Relaxed crystal structures

CaRuB4 (Cmmm), relaxed in r2SCAN:
{"group": "Cmmm", "cell": {"a": 7.35, "b": 9.387, "c": 3.519}, "sites": [["Ca", "4i", 0, 0.3012, 0], ["Ru", "4g", 0.174, 0, 0], ["B", "4h", 0.3725, 0, 0.5], ["B", "8q", 0.222, 0.1574, 0.5], ["B", "4j", 0, 0.0911, 0.5]]}

CaZrH4 (P4/mmm), relaxed in r2SCAN:
{"group": "P4/mmm", "cell": {"a": 3.479, "c": 5.258}, "sites": [["Zr", "1a", 0, 0, 0], ["Ca", "1d", 0.5, 0.5, 0.5], ["H", "4i", 0, 0.5, 0.2192]]}

CaNiAl4 (Cmcm), relaxed in r2SCAN:
{"group": "Cmcm", "cell": {"a": 4.058, "b": 15.554, "c": 6.627}, "sites": [["Ca", "4c", 0, 0.1207, 0.25], ["Ni", "4c", 0, 0.7744, 0.25], ["Al", "8f", 0, 0.3098, 0.0539], ["Al", "4c", 0, 0.9225, 0.25], ["Al", "4b", 0, 0.5, 0]]}

CaCoB4 (Cmmm), relaxed in PBEsol:
{"group": "Cmmm", "cell": {"a": 7.245, "b": 9.294, "c": 3.255}, "sites": [["Ca", "4i", 0, 0.3015, 0], ["Co", "4g", 0.1759, 0, 0], ["B", "4h", 0.3684, 0, 0.5], ["B", "8q", 0.2207, 0.1553, 0.5], ["B", "4j", 0, 0.0899, 0.5]]}

CaCrB4 (Cmmm), relaxed in r2SCAN:
{"group": "Cmmm", "cell": {"a": 7.359, "b": 9.421, "c": 3.457}, "sites": [["Ca", "4i", 0, 0.3038, 0], ["Cr", "4g", 0.1639, 0, 0], ["B", "4h", 0.3694, 0, 0.5], ["B", "8q", 0.2233, 0.1551, 0.5], ["B", "4j", 0, 0.0927, 0.5]]}

CaMoB4 (Cmmm), relaxed in r2SCAN:
{"group": "Cmmm", "cell": {"a": 7.496, "b": 9.62, "c": 3.522}, "sites": [["Ca", "4i", 0, 0.3027, 0], ["Mo", "4g", 0.1666, 0, 0], ["B", "4h", 0.3773, 0, 0.5], ["B", "8q", 0.2247, 0.1579, 0.5], ["B", "4j", 0, 0.0932, 0.5]]}

CaZrB4 (P6/mmm), relaxed in PBEsol:
{"group": "P6/mmm", "cell": {"a": 3.18, "c": 7.522}, "sites": [["Zr", "1a", 0, 0, 0], ["Ca", "1b", 0, 0, 0.5], ["B", "4h", "1/3", "2/3", 0.2285]]}

CaVB4 (P6/mmm), relaxed in PBEsol:
{"group": "P6/mmm", "cell": {"a": 3.028, "c": 7.153}, "sites": [["V", "1a", 0, 0, 0], ["Ca", "1b", 0, 0, 0.5], ["B", "4h", "1/3", "2/3", 0.21]]}

CaTaB4 (P6/mmm), relaxed in PBEsol:
{"group": "P6/mmm", "cell": {"a": 3.09, "c": 7.394}, "sites": [["Ta", "1a", 0, 0, 0], ["Ca", "1b", 0, 0, 0.5], ["B", "4h", "1/3", "2/3", 0.2233]]}

CaNbB4 (P6/mmm), relaxed in PBEsol:
{"group": "P6/mmm", "cell": {"a": 3.12, "c": 14.693}, "sites": [["Nb", "2e", 0, 0, 0.1097], ["Ca", "2e", 0, 0, 0.3635], ["B", "2c", "1/3", "2/3", 0], ["B", "4h", "1/3", "2/3", 0.2234], ["B", "2d", "1/3", "2/3", 0.5]]}
